Relaxed point defects in GeTeIn2 (P-4m2)

Each is one defect in a periodic cell, named by the atoms that it adds and removes. Nearby atoms may have rearranged, and its site needn't be the most stable one. Unless it was free, the lattice is the bulk crystal's, which may come from another functional.

One Te vacancy (Ge12In24Te11, charge +2), relaxed in r2SCAN+rVV10:
47
Lattice="-4.5113 -9.0226 -6.3249 4.5113 -9.0226 6.3249 -9.0226 4.5113 6.3249" pbc="T T T"
Te -2.249 -11.276 -3.153
Te -6.778 -6.762 -3.169
In -6.799 -9.03 -1.362
In -6.793 -4.503 -1.358
In -2.265 -13.554 -1.325
In -2.259 -9.243 -1.096
In -2.256 -4.282 -1.093
Ge -4.508 -13.534 0
Ge -4.577 -8.993 0.004
Ge -9.055 -4.571 -0.006
Ge -4.569 -4.527 0.014
In -0.213 -15.788 1.105
In -8.821 -2.254 1.108
In -4.524 -11.283 1.303
In -9.012 -6.802 1.338
In -0.023 -6.771 1.344
In -4.494 -2.24 1.319
In -0.014 -11.254 1.356
In -4.495 -6.765 1.35
In -0.009 -2.285 1.363
Te -6.785 -11.274 3.14
Te -2.279 -11.261 3.166
Te 2.25 -11.267 3.182
Te -6.768 -6.783 3.156
Te -2.258 -6.776 3.179
Te -6.764 -2.26 3.153
Te -2.261 -2.275 3.174
In -6.774 -13.504 4.966
In -6.753 -9.047 4.966
In -2.236 -9.02 5.02
In 2.237 -8.988 4.999
In -6.724 -4.537 4.956
In -2.249 -4.522 5.017
In -6.727 0.019 4.959
Ge -8.995 -8.96 6.304
Ge -4.531 -8.958 6.329
Ge 0.006 -9.004 6.348
Ge -8.952 -4.49 6.319
Ge -4.507 -4.508 6.319
Ge -8.951 -0.025 6.324
Ge -4.512 -0.003 6.321
Ge -9.007 4.446 6.315
In -4.529 -2.258 7.617
In -4.514 -6.725 7.672
In -0.032 -6.749 7.653
Te -2.27 -6.751 9.489
Te -6.76 -2.25 9.482

One Te vacancy (Ge12In24Te11, charge -2), relaxed in r2SCAN+rVV10:
47
Lattice="-4.5113 -9.0226 -6.3249 4.5113 -9.0226 6.3249 -9.0226 4.5113 6.3249" pbc="T T T"
Te -6.518 -6.745 -3.217
Te -2.291 -11.031 -3.061
In -2.23 -8.373 -1.392
In -2.243 -5.201 -1.408
In -2.212 -13.45 -1.295
In -6.732 -8.937 -1.301
In -6.769 -4.547 -1.262
Ge -4.49 -13.534 0.004
Ge -4.43 -8.992 -0.025
Ge -0.044 -9.018 0
Ge -13.484 -4.516 -0.014
Ge -4.44 -4.532 -0.042
Ge -0.062 -4.532 -0.011
Ge -9.062 -4.42 0.034
In -4.465 -11.255 1.296
In 0.064 -11.288 1.331
In -4.584 -6.757 1.333
In 0.096 -6.773 1.344
In -9.166 -6.717 1.294
In -4.561 -2.286 1.316
In 0.027 -2.262 1.317
In 0.669 -15.816 1.352
In -9.823 -2.234 1.408
Te -7.029 -2.256 3.032
Te -6.854 -6.707 3.137
Te -6.745 -11.275 3.152
Te -2.232 -11.284 3.186
Te -2.261 -6.779 3.187
Te -2.275 -2.233 3.186
Te 2.267 -11.541 3.266
In -6.743 -13.646 4.934
In 2.291 -9.132 5.028
In -6.774 -8.945 4.965
In -2.257 -4.519 5.015
In -6.819 -4.407 4.969
In -6.821 -0.083 4.963
In -2.299 -9.035 5.062
Ge 0.013 -9.037 6.327
Ge -4.549 -4.477 6.305
Ge -4.54 0.04 6.281
Ge -8.988 -9.06 6.371
Ge -4.568 -9.057 6.375
In -4.607 -6.755 7.621
In -4.498 -2.214 7.632
In 0.154 -6.778 7.651
Te -2.233 -6.833 9.391
Te -6.71 -2.261 9.558

One Te vacancy (Ge12In24Te11, charge -1, atomic moments summing to 0.6 μB), relaxed in r2SCAN+rVV10:
47
Lattice="-4.5113 -9.0226 -6.3249 4.5113 -9.0226 6.3249 -9.0226 4.5113 6.3249" pbc="T T T"
Te -6.567 -6.711 -3.193
Te -2.29 -11.118 -3.087
In -2.245 -8.507 -1.459
In -2.254 -5.071 -1.487
In -2.201 -13.505 -1.272
In -6.751 -8.943 -1.325
In -6.784 -4.503 -1.232
Ge -4.443 -4.542 -0.05
Ge -4.492 -13.538 -0.005
Ge -4.456 -8.971 -0.049
Ge -0.043 -9.012 -0.042
Ge -0.059 -4.568 -0.044
Ge -13.474 -4.51 0.033
Ge -9.092 -4.422 0.056
In -4.439 -11.251 1.26
In 0.035 -11.277 1.318
In -4.568 -6.757 1.335
In 0.051 -6.792 1.346
In -9.15 -6.732 1.291
In -4.513 -2.279 1.294
In 0.012 -2.293 1.296
In 0.575 -15.807 1.45
In -9.697 -2.229 1.492
Te -6.963 -2.273 3.027
Te -6.722 -11.266 3.12
Te -6.839 -6.736 3.137
Te -2.241 -11.273 3.185
Te -2.276 -6.81 3.205
Te -2.262 -2.247 3.178
Te 2.25 -11.451 3.252
In -6.761 -13.598 4.937
In -6.753 -8.982 4.956
In -2.257 -4.531 5.009
In -6.798 -4.434 4.961
In -6.812 -0.083 4.953
In -2.298 -9.056 5.091
In 2.292 -9.072 5.057
Ge 0.012 -9.015 6.345
Ge -4.539 -4.477 6.304
Ge -4.54 0.034 6.271
Ge -8.954 -9.058 6.381
Ge -4.579 -9.044 6.409
In -4.599 -6.736 7.639
In -4.494 -2.214 7.622
In 0.116 -6.76 7.675
Te -2.249 -6.808 9.427
Te -6.715 -2.264 9.528

One Te vacancy (Ge12In24Te11, charge -3, atomic moments summing to 0.5 μB), relaxed in r2SCAN+rVV10:
47
Lattice="-4.5113 -9.0226 -6.3249 4.5113 -9.0226 6.3249 -9.0226 4.5113 6.3249" pbc="T T T"
Te -6.639 -6.749 -3.189
Te -2.298 -11.026 -3.101
In -2.259 -8.334 -1.483
In -2.231 -5.238 -1.528
In -2.196 -13.451 -1.31
In -6.738 -8.953 -1.29
In -6.803 -4.521 -1.235
Ge -0.079 -9.012 -0.052
Ge -4.417 -4.538 -0.106
Ge -0.082 -4.523 -0.071
Ge 0.007 -17.955 0.02
Ge -4.485 -13.54 -0.013
Ge -4.418 -9.005 -0.047
Ge 0.012 -13.659 0.076
Ge -9.064 -4.349 0.118
In 0.048 -11.309 1.243
In 0.034 -2.23 1.242
In -4.474 -11.263 1.292
In -4.577 -6.754 1.299
In 0.079 -6.762 1.296
In -9.136 -6.696 1.295
In -4.499 -2.295 1.283
In 0.607 -15.824 1.624
In -9.761 -2.197 1.678
Te -6.896 -2.26 3.034
Te 2.244 -11.556 3.207
Te -6.74 -11.278 3.163
Te -2.227 -11.292 3.161
Te -2.258 -6.762 3.164
Te -6.825 -6.742 3.159
Te -2.238 -2.228 3.169
In -6.752 -13.605 5.016
In 2.3 -9.131 4.986
In -6.77 -8.98 5.031
In -2.307 -9.042 5.035
In -2.255 -4.511 5.003
In -6.812 -4.423 4.975
In -6.803 -0.074 4.964
Ge 0.016 -9.045 6.289
Ge -4.54 -4.49 6.313
Ge -4.535 0.038 6.304
Ge -4.537 -9.121 6.411
In -4.589 -6.789 7.606
In 0.103 -6.791 7.637
In -4.495 -2.224 7.644
Te -2.248 -6.795 9.436
Te -6.738 -2.254 9.52

One Ge vacancy (Ge11In24Te12, charge -4), relaxed in r2SCAN+rVV10:
47
Lattice="-4.5113 -9.0226 -6.3249 4.5113 -9.0226 6.3249 -9.0226 4.5113 6.3249" pbc="T T T"
Te -2.289 -11.264 -3.184
Te -6.738 -6.758 -3.195
Te -2.315 -6.775 -3.185
In -6.78 -9.017 -1.363
In -2.209 -9.015 -1.354
In -2.212 -13.512 -1.336
In -6.875 -4.544 -1.276
In -2.208 -4.521 -1.338
Ge -9.289 -4.506 -0.192
Ge -4.493 -9.024 -0.033
Ge 0.017 -9.021 0.032
Ge -4.532 -4.477 -0.037
Ge -0.029 -13.678 0.115
Ge -0.019 -4.36 0.123
In -0.023 -16.277 1.027
In 0.012 -1.758 1.044
In -4.544 -11.283 1.313
In 0.027 -11.342 1.296
In -9.055 -6.692 1.258
In -4.507 -6.746 1.282
In 0.048 -6.701 1.293
In -9.068 -2.33 1.279
In -4.494 -2.188 1.281
Te -2.227 -2.272 3.147
Te -6.756 -11.322 3.207
Te -2.259 -11.278 3.162
Te 2.251 -11.232 3.188
Te -6.778 -6.752 3.151
Te -2.258 -6.769 3.167
Te 2.253 -6.814 3.202
Te -6.78 -2.263 3.156
In -6.83 -9.036 5.025
In -6.74 -4.502 5.027
In -2.259 -4.489 5.023
In -6.827 0.016 5.026
In -2.162 -9.03 5.088
In -7.483 -13.566 5.334
In 2.966 -9.019 5.319
Ge 0.268 -9.027 6.149
Ge -4.508 -9.048 6.306
Ge 0.017 -4.543 6.332
Ge -4.517 0.008 6.32
Ge -4.499 -4.525 6.395
In -0.012 -6.859 7.618
In -4.507 -6.828 7.699
In -4.504 -2.223 7.699
Te -2.229 -6.746 9.507

One Ge vacancy (Ge11In24Te12, charge +2), relaxed in r2SCAN+rVV10:
47
Lattice="-4.5113 -9.0226 -6.3249 4.5113 -9.0226 6.3249 -9.0226 4.5113 6.3249" pbc="T T T"
Te -2.417 -11.268 -3.261
Te -2.372 -6.826 -3.255
Te -6.679 -6.815 -3.231
In -2.267 -13.53 -1.364
In -2.306 -9.058 -1.351
In -6.842 -4.54 -1.368
In -2.366 -4.534 -1.4
In -6.791 -9.024 -1.35
Ge -4.497 -13.528 0.011
Ge -4.55 -9.033 0
Ge -4.582 -4.519 0.004
Ge -9.001 -4.522 0.186
In -0.099 -2.124 1.042
In -0.014 -15.931 1.056
In -4.528 -11.279 1.325
In -4.54 -6.785 1.301
In 0.052 -11.278 1.41
In -9.076 -6.831 1.406
In 0.013 -6.778 1.384
In -4.526 -2.31 1.385
In -9.029 -2.2 1.396
Te -2.204 -2.225 3.103
Te -6.804 -11.317 3.206
Te -2.255 -11.291 3.165
Te -6.767 -6.762 3.164
Te -2.268 -6.768 3.153
Te -6.771 -2.263 3.205
In -6.653 -9.02 4.962
In -2.151 -9.023 4.96
In -6.753 -4.532 5.013
In -2.21 -4.506 4.97
In -6.749 0.028 4.968
In -6.785 -13.484 5.159
In 2.366 -9.028 5.247
Ge -8.971 -8.984 6.227
Ge -9.068 -0.048 6.192
Ge -4.41 -9.019 6.339
Ge -9.042 -4.525 6.282
Ge -4.475 -4.491 6.282
Ge -4.523 0.002 6.333
Ge -0.001 -9.016 6.499
In -4.469 -6.736 7.616
In -4.51 -2.264 7.63
In -0.004 -6.701 7.738
Te -6.676 -6.703 9.542
Te -6.708 -2.319 9.546
Te -2.301 -6.669 9.567

One Ge vacancy (Ge11In24Te12, charge -2), relaxed in r2SCAN+rVV10:
47
Lattice="-4.5113 -9.0226 -6.3249 4.5113 -9.0226 6.3249 -9.0226 4.5113 6.3249" pbc="T T T"
Te -2.355 -11.271 -3.159
Te -6.659 -6.801 -3.226
In -2.197 -13.588 -1.352
In -6.814 -8.986 -1.325
In -2.199 -9.023 -1.324
In -6.919 -4.577 -1.312
In -2.31 -4.456 -1.26
Ge -9.313 -4.524 -0.16
Ge -4.502 -8.994 -0.052
Ge -4.458 -13.569 -0.003
Ge -4.628 -4.479 0.021
Ge 0.019 -9.03 0.07
Ge -0.047 -4.21 0.121
In 0.242 -16.432 1.206
In -4.472 -11.267 1.247
In -0.211 -1.589 1.238
In -0.002 -11.443 1.284
In -4.548 -6.758 1.317
In -9.138 -6.707 1.297
In 0.049 -6.637 1.342
In -9.027 -2.315 1.262
In -4.554 -2.184 1.323
Te -6.729 -11.247 3.077
Te -2.245 -11.312 3.155
Te 2.287 -6.889 3.217
Te -6.84 -6.75 3.155
Te -2.261 -6.763 3.162
Te -2.333 -2.267 3.224
Te -11.203 -2.225 3.223
Te -6.814 -2.216 3.196
In -6.723 -9.058 4.979
In -2.086 -9.034 5.022
In -6.762 -4.506 5.016
In -6.848 0.09 5.024
In -7.38 -13.344 5.112
In -2.24 -4.529 5.054
In 2.869 -9.233 5.159
Ge 0.279 -9.019 6.214
Ge -4.417 -9.057 6.269
Ge -4.561 0.029 6.328
Ge -8.977 -9.317 6.357
Ge -4.511 -4.533 6.36
In -4.472 -6.832 7.647
In -4.536 -2.231 7.641
In 0.032 -6.819 7.651
Te -6.769 -6.819 9.442
Te -2.251 -6.68 9.509

One Ge vacancy (Ge11In24Te12, charge -3, atomic moments summing to 0.6 μB), relaxed in r2SCAN+rVV10:
47
Lattice="-4.5113 -9.0226 -6.3249 4.5113 -9.0226 6.3249 -9.0226 4.5113 6.3249" pbc="T T T"
Te -2.293 -11.268 -3.168
Te -6.717 -6.772 -3.197
Te -2.276 -6.761 -3.154
In -2.224 -13.547 -1.339
In -6.788 -9.011 -1.349
In -2.212 -9.018 -1.337
In -6.873 -4.55 -1.279
In -2.251 -4.487 -1.31
Ge -9.28 -4.509 -0.188
Ge -9.033 -9.002 0.001
Ge -4.5 -9.018 -0.03
Ge -4.557 -4.478 -0.004
Ge 0.001 -13.755 0.06
Ge 0.012 -9.023 0.051
Ge -0.015 -4.287 0.088
In 0.04 -16.398 1.122
In -0.03 -1.632 1.131
In 0.015 -11.395 1.306
In -4.518 -11.281 1.301
In -4.523 -6.754 1.301
In -9.073 -6.69 1.269
In 0.031 -6.658 1.317
In -9.061 -2.327 1.275
In -4.513 -2.183 1.303
Te -6.753 -11.315 3.167
Te -2.254 -11.29 3.166
Te 2.252 -11.252 3.169
Te -6.802 -6.753 3.161
Te -2.263 -6.76 3.172
Te 2.261 -6.826 3.195
Te -2.248 -2.263 3.168
Te -6.796 -2.25 3.169
In -6.783 -9.055 4.998
In -6.752 -4.502 5.027
In -2.255 -4.492 5.037
In -6.81 0.036 5.017
In -2.148 -9.028 5.07
In -7.412 -13.53 5.21
In 2.897 -9.06 5.231
Ge 0.254 -9.029 6.168
Ge -4.484 -9.053 6.297
Ge 0.023 -4.543 6.336
Ge -4.507 -4.524 6.383
In 0.008 -6.849 7.621
In -4.504 -6.826 7.675
In -4.513 -2.222 7.672
Te -2.238 -6.743 9.491

One Ge vacancy (Ge11In24Te12, charge +1, atomic moments summing to 0.6 μB), relaxed in r2SCAN+rVV10:
47
Lattice="-4.5113 -9.0226 -6.3249 4.5113 -9.0226 6.3249 -9.0226 4.5113 6.3249" pbc="T T T"
Te -2.47 -11.255 -3.345
Te -6.598 -6.849 -3.338
In -2.299 -13.521 -1.425
In -2.299 -9.084 -1.393
In -6.782 -8.997 -1.374
In -6.768 -4.597 -1.427
In -2.305 -4.57 -1.423
Ge -4.499 -13.524 0.013
Ge -0.031 -9.053 -0.044
Ge -9.008 -9.022 0.03
Ge -4.535 -9.016 -0.023
Ge -4.531 -4.505 -0.031
Ge -8.955 -4.546 0.062
In 0.183 -16.006 0.878
In -0.265 -2.081 0.935
In -4.522 -11.261 1.31
In -4.517 -6.763 1.281
In 0.026 -11.305 1.387
In -9.066 -6.796 1.382
In 0.039 -6.801 1.402
In -8.96 -2.264 1.359
In -4.564 -2.287 1.368
Te -11.339 -2.336 3.04
Te -2.25 -2.24 3.112
Te -6.76 -11.292 3.219
Te -2.259 -11.286 3.169
Te -2.266 -6.76 3.158
Te -6.75 -6.734 3.155
Te -6.761 -2.261 3.238
Te 2.312 -6.911 3.276
In -6.687 -8.984 4.961
In -2.235 -9.012 4.981
In -6.743 -4.539 5.05
In -2.229 -4.501 4.997
In -6.724 0.058 4.992
In -6.916 -13.3 5.401
In 2.345 -9.18 5.392
Ge -9.022 -8.99 6.194
Ge -9.036 -0.061 6.222
Ge -4.476 -4.502 6.338
Ge -4.467 -9.017 6.384
Ge -0.086 -8.983 6.493
In -4.432 -6.744 7.7
In -4.5 -2.261 7.685
In -0.042 -6.688 7.78
Te -6.719 -6.722 9.537
Te -2.299 -6.563 9.688

One Ge vacancy (Ge11In24Te12, charge -1, atomic moments summing to 0.6 μB), relaxed in r2SCAN+rVV10:
47
Lattice="-4.5113 -9.0226 -6.3249 4.5113 -9.0226 6.3249 -9.0226 4.5113 6.3249" pbc="T T T"
Te -6.691 -6.774 -3.165
Te -2.332 -11.283 -3.112
Te -2.216 -6.729 -3.08
In -2.169 -13.619 -1.329
In -6.837 -8.993 -1.308
In -2.217 -9.018 -1.297
In -7.001 -4.523 -1.292
In -2.371 -4.432 -1.247
Ge -9.392 -4.499 -0.087
Ge -4.442 -13.566 -0.008
Ge -4.527 -9 -0.038
Ge -4.689 -4.482 0.041
Ge 0.023 -9.024 0.063
Ge -0.071 -4.204 0.09
In 0.138 -16.408 1.309
In 0.04 -11.439 1.295
In -4.479 -11.274 1.256
In -4.587 -6.769 1.328
In -9.162 -6.719 1.311
In 0.018 -6.63 1.335
In -9.065 -2.268 1.288
In -4.535 -2.206 1.349
In -0.117 -1.626 1.313
Te -6.752 -11.273 3.071
Te -2.228 -11.315 3.137
Te -6.863 -6.763 3.164
Te -2.272 -6.765 3.153
Te -2.303 -2.255 3.224
Te -6.824 -2.213 3.185
In -7.416 -13.439 5.022
In -6.675 -9.087 4.964
In -2 -9.048 4.984
In -6.76 -4.506 5.004
In -2.22 -4.534 5.04
In -6.867 0.099 4.991
In 2.917 -9.16 5.068
Ge -4.351 -9.057 6.236
Ge 0.357 -9.047 6.242
Ge -4.502 -4.514 6.333
Ge -4.594 0.039 6.32
Ge -8.929 -9.334 6.362
In -4.442 -6.823 7.595
In 0.09 -6.814 7.628
In -4.541 -2.222 7.619
Te -6.713 -6.82 9.429
Te -2.221 -6.716 9.45
Te -6.743 -2.347 9.512

One In vacancy (Ge12In23Te12, charge -3), relaxed in r2SCAN+rVV10:
47
Lattice="-4.5113 -9.0226 -6.3249 4.5113 -9.0226 6.3249 -9.0226 4.5113 6.3249" pbc="T T T"
Ge -4.521 -8.57 -5.923
Te -6.618 -6.757 -3.274
Te -2.427 -6.778 -3.314
Te -2.277 -11.313 -3.165
In -6.775 -8.93 -1.407
In -2.25 -8.94 -1.438
In -6.806 -4.596 -1.393
In -2.25 -4.607 -1.44
In -2.053 -13.522 -1.199
Ge -4.508 -9.029 -0.055
Ge -9.061 -4.505 -0.055
Ge -4.519 -4.508 -0.067
Ge -4.447 -13.542 -0.031
Ge -8.998 -9.014 -0.003
Ge -0.03 -9.042 -0.022
Ge -0.028 -4.493 -0.027
Ge 0.013 -13.988 0.412
In -0.001 -2.11 1.147
In -0.004 -11.426 1.153
In -4.527 -11.28 1.3
In -4.522 -6.766 1.27
In 0.029 -6.764 1.311
In -9.038 -6.736 1.318
In -9.102 -2.268 1.329
In -4.51 -2.247 1.268
Te -2.251 -11.28 3.145
Te -6.78 -2.255 3.144
Te -2.261 -2.254 3.142
Te -6.759 -11.286 3.193
Te 2.248 -11.259 3.154
Te -6.767 -6.783 3.177
Te -2.266 -6.766 3.157
Te 2.269 -6.763 3.194
In -2.249 -9.047 5.026
In -6.767 -4.504 5.005
In -2.227 -4.492 5.016
In -6.762 0.003 5.009
In -6.951 -13.544 5.142
In -6.94 -9.033 5.126
In 2.446 -9.041 5.108
Ge -4.548 -9.041 6.285
Ge 0.053 -8.993 6.288
Ge -4.499 -4.516 6.339
In -4.501 -6.804 7.65
In 0.073 -6.758 7.687
In -4.494 -2.248 7.666
Te -2.24 -6.746 9.508

One In vacancy (Ge12In23Te12, charge -2, atomic moments summing to 0.6 μB), loosely relaxed in r2SCAN+rVV10:
47
Lattice="-4.5113 -9.0226 -6.3249 4.5113 -9.0226 6.3249 -9.0226 4.5113 6.3249" pbc="T T T"
Te -6.603 -6.765 -3.298
Te -2.414 -6.773 -3.314
Te -2.255 -11.313 -3.138
In -6.773 -8.912 -1.41
In -2.253 -8.931 -1.428
In -6.803 -4.612 -1.404
In -2.268 -4.608 -1.426
In -2.109 -13.57 -1.221
Ge -4.508 -9.019 -0.064
Ge -4.532 -4.513 -0.062
Ge -4.466 -13.553 -0.02
Ge -8.992 -9.01 -0.007
Ge -9.036 -4.501 -0.039
Ge -0.027 -4.477 -0.036
Ge 0.001 -17.636 0.305
Ge 0.008 -13.978 0.333
In 0.014 -11.432 1.258
In -4.51 -11.273 1.275
In -4.533 -6.77 1.278
In 0.012 -6.768 1.325
In -9.038 -6.74 1.317
In -9.088 -2.263 1.342
In -4.524 -2.251 1.269
In -0.003 -2.117 1.268
Te -6.742 -11.278 3.161
Te -2.257 -11.285 3.15
Te 2.269 -11.252 3.181
Te -6.776 -6.79 3.18
Te -2.272 -6.768 3.154
Te -6.78 -2.254 3.155
Te -2.279 -2.251 3.155
In -2.257 -9.036 5.021
In -6.754 -4.517 4.997
In -2.229 -4.507 5.013
In -6.753 0.007 5.013
In -6.884 -13.497 5.104
In -6.906 -9.053 5.093
In 2.374 -8.985 5.098
Ge -4.543 -9.044 6.291
Ge 0.02 -8.984 6.313
Ge -9.041 -4.55 6.293
Ge -4.495 -4.52 6.334
In -4.497 -6.801 7.648
In -4.48 -2.249 7.645
In 0.054 -6.751 7.722
Te -2.26 -6.737 9.526
Te -6.753 -2.251 9.483

One interstitial Te atom (Ge12In24Te13, charge -2), loosely relaxed in r2SCAN+rVV10:
49
Lattice="-4.5113 -9.0226 -6.3249 4.5113 -9.0226 6.3249 -9.0226 4.5113 6.3249" pbc="T T T"
Te -6.781 -6.925 -3.405
Te -2.28 -6.238 -2.76
Te -2.369 -11.855 -2.657
In -6.391 -4.534 -1.877
In -2.243 -9.081 -1.451
In -6.871 -9.066 -1.427
In -2.421 -14.027 -0.992
In -2.29 -4.116 -1.029
Ge -8.607 -4.296 -0.682
Ge -4.552 -9.052 -0.197
Ge -0.029 -13.646 0.045
Ge -9.083 -8.903 -0.013
Ge -4.617 -4.444 0.052
Ge -0.036 -4.444 0.225
Ge -13.313 -4.554 0.257
In -8.669 -6.465 0.852
In 0.071 -11.267 1.143
In -8.965 -2.353 1.136
In -4.576 -11.299 1.158
In -4.538 -6.813 1.169
In -0.023 -6.806 1.336
In -4.726 -2.206 1.331
In 0.34 -15.769 1.513
In 0.237 -2.301 1.661
Te -10.371 -4.614 2.185
Te -2.226 -11.136 2.885
Te -6.816 -11.278 3.081
Te -6.748 -6.757 3.068
Te -2.339 -6.792 3.11
Te -2.364 -2.312 3.099
Te 2.19 -11.137 3.226
Te 2.241 -6.952 3.217
Te -6.89 -2.137 3.191
In -6.878 -9.035 4.905
In -6.811 -4.473 4.89
In -6.657 -13.521 5.018
In -2.349 -9.058 4.962
In -2.35 -4.543 4.955
In -6.9 0.044 5.118
In 2.407 -9.033 5.228
Ge -9.03 -4.479 6.243
Ge -4.641 -9.02 6.303
Ge -0.047 -9.046 6.253
Ge -4.597 -4.444 6.294
Ge -0.22 -4.684 6.474
In -4.672 -6.727 7.611
In -4.589 -2.158 7.622
In -0.293 -6.921 7.743
Te -2.495 -6.803 9.571

One interstitial Te atom (Ge12In24Te13, charge -1, atomic moments summing to 0.6 μB), loosely relaxed in r2SCAN+rVV10:
49
Lattice="-4.5113 -9.0226 -6.3249 4.5113 -9.0226 6.3249 -9.0226 4.5113 6.3249" pbc="T T T"
Ge -4.541 -8.994 -6.25
Te -6.781 -6.77 -3.281
Te -3.38 -11.777 -2.184
In -6.644 -4.368 -1.655
In -6.769 -9.061 -1.493
In -2.213 -8.963 -1.394
In -2.224 -4.275 -1.245
In -2.198 -13.997 -1.045
Ge -8.812 -4.429 -0.231
Ge -4.53 -8.902 -0.141
Ge -4.558 -4.412 -0.087
Ge 0.017 -4.463 0.087
In -4.514 -11.214 1.112
In -8.641 -6.752 1.055
In 0.073 -11.238 1.195
In -4.597 -6.674 1.21
In -4.664 -2.182 1.227
In -0.039 -6.746 1.315
In -8.999 -2.277 1.274
In 0.165 -15.786 1.428
In 0.084 -2.234 1.418
Te -10.777 -5.395 2.204
Te -2.227 -11.108 2.933
Te -2.457 -2.285 3.036
Te -6.689 -11.312 3.138
Te -2.326 -6.727 3.08
Te -6.704 -6.735 3.19
Te -6.799 -2.184 3.164
Te -11.157 -1.956 3.268
In -6.727 -9.061 4.942
In -2.288 -8.963 4.918
In -2.293 -4.499 4.932
In 2.271 -8.939 5.01
In -6.747 -4.432 4.973
In -6.754 -13.519 5.114
In -6.778 0.009 5.095
Ge -0.038 -8.973 6.232
Ge -4.501 -9.028 6.305
Ge -8.996 -4.453 6.272
Ge -4.506 -4.514 6.315
Ge -4.442 -0.047 6.267
Ge -8.91 -9.068 6.369
Ge -0.102 -4.6 6.387
In -4.528 -6.774 7.623
In -4.416 -2.267 7.631
In -0.191 -6.84 7.725
Te -6.738 -2.295 9.413
Te -6.765 -6.656 9.472
Te -2.384 -6.785 9.611

One interstitial Ge atom (Ge13In24Te12, charge +2), relaxed in r2SCAN+rVV10:
49
Lattice="-4.5113 -9.0226 -6.3249 4.5113 -9.0226 6.3249 -9.0226 4.5113 6.3249" pbc="T T T"
Ge -4.487 -9.003 -6.223
Ge -4.452 -9.022 -3.311
Te -2.303 -11.226 -3.201
Te -6.713 -6.796 -3.169
Te -2.286 -6.825 -3.206
In -2.292 -4.536 -1.372
In -2.306 -13.507 -1.334
In -6.715 -4.497 -1.342
In -6.898 -9.048 -1.206
In -2.103 -9.038 -1.145
Ge -4.517 -9.049 -0.062
Ge -4.505 -13.554 0.037
Ge -8.976 -4.511 -0.049
Ge -4.484 -4.512 0.002
In 0.001 -15.558 1.134
In -0.003 -2.466 1.114
In -4.518 -11.293 1.314
In -4.482 -6.778 1.265
In -9.011 -6.719 1.309
In -9.011 -2.27 1.27
In -4.48 -2.258 1.294
In 0.059 -11.267 1.399
In 0.04 -6.767 1.391
Te -2.25 -11.278 3.145
Te -6.734 -6.749 3.107
Te -6.747 -2.281 3.11
Te -2.198 -2.267 3.145
Te -6.766 -11.287 3.167
Te -2.257 -6.784 3.15
Te 2.28 -6.778 3.231
In -6.68 -8.993 4.93
In -6.71 -4.509 4.94
In -6.703 -0.021 4.887
In -6.742 -13.521 5.027
In -2.259 -9.035 4.991
In -2.219 -4.543 5.006
In 2.246 -9.022 5.085
Ge -8.988 -8.827 6.141
Ge -8.99 -0.182 6.133
Ge -4.498 -9.014 6.343
Ge -0.029 -9.026 6.339
Ge -4.487 -4.504 6.292
Ge -8.86 -4.508 6.421
Ge -4.62 -0.012 6.442
In -4.492 -6.749 7.622
In 0.006 -6.787 7.657
In -4.524 -2.306 7.678
Te -6.698 -6.747 9.527
Te -2.255 -6.735 9.497

One interstitial Ge atom (Ge13In24Te12, charge -2), loosely relaxed in r2SCAN+rVV10:
49
Lattice="-4.5113 -9.0226 -6.3249 4.5113 -9.0226 6.3249 -9.0226 4.5113 6.3249" pbc="T T T"
Te -2.322 -11.309 -3.212
Te -6.802 -6.736 -3.162
In -2.27 -4.567 -1.547
In -2.268 -13.458 -1.338
In -6.856 -8.988 -1.341
In -6.8 -4.47 -1.305
In -2.381 -9.538 -0.935
Ge -4.472 -4.509 -0.104
Ge -9.045 -4.424 0.023
Ge -0.096 -13.77 0.066
Ge -4.694 -9.084 0.128
Ge -0.068 -0.086 0.05
Ge 0.017 -9.411 0.204
In -0.052 -6.916 1.038
In -4.471 -2.242 1.211
In -9.073 -2.104 1.238
In -9.034 -6.689 1.326
In -4.539 -6.731 1.256
In -0.038 -2.384 1.255
In -4.673 -11.334 1.436
In 0.127 -16.003 1.509
In 0.144 -11.614 1.532
Ge -11.342 -1.217 2.417
Te -2.224 -6.631 3.004
Te 2.163 -6.651 3.109
Te -6.668 -2.277 3.068
Te -2.272 -2.207 3.128
Te -2.301 -11.248 3.166
Te -6.784 -6.818 3.166
Te -6.888 -11.31 3.285
Te -10.163 -2.958 4.118
In -2.198 -8.847 4.847
In -6.793 -0.046 4.938
In 2.267 -8.795 4.98
In -6.877 -4.561 4.991
In -2.306 -4.451 4.976
In -6.822 -13.585 5.087
In -6.813 -9.007 5.15
Ge -4.394 -8.893 6.215
Ge -9.08 -0.065 6.203
Ge 0.007 -8.973 6.264
Ge -0.037 -4.481 6.305
Ge -4.574 -4.44 6.286
Ge -4.576 0.057 6.338
In -4.51 -6.687 7.619
In -0.023 -6.746 7.617
In -4.558 -2.204 7.66
Te -2.257 -6.759 9.484
Te -6.648 -6.536 9.589
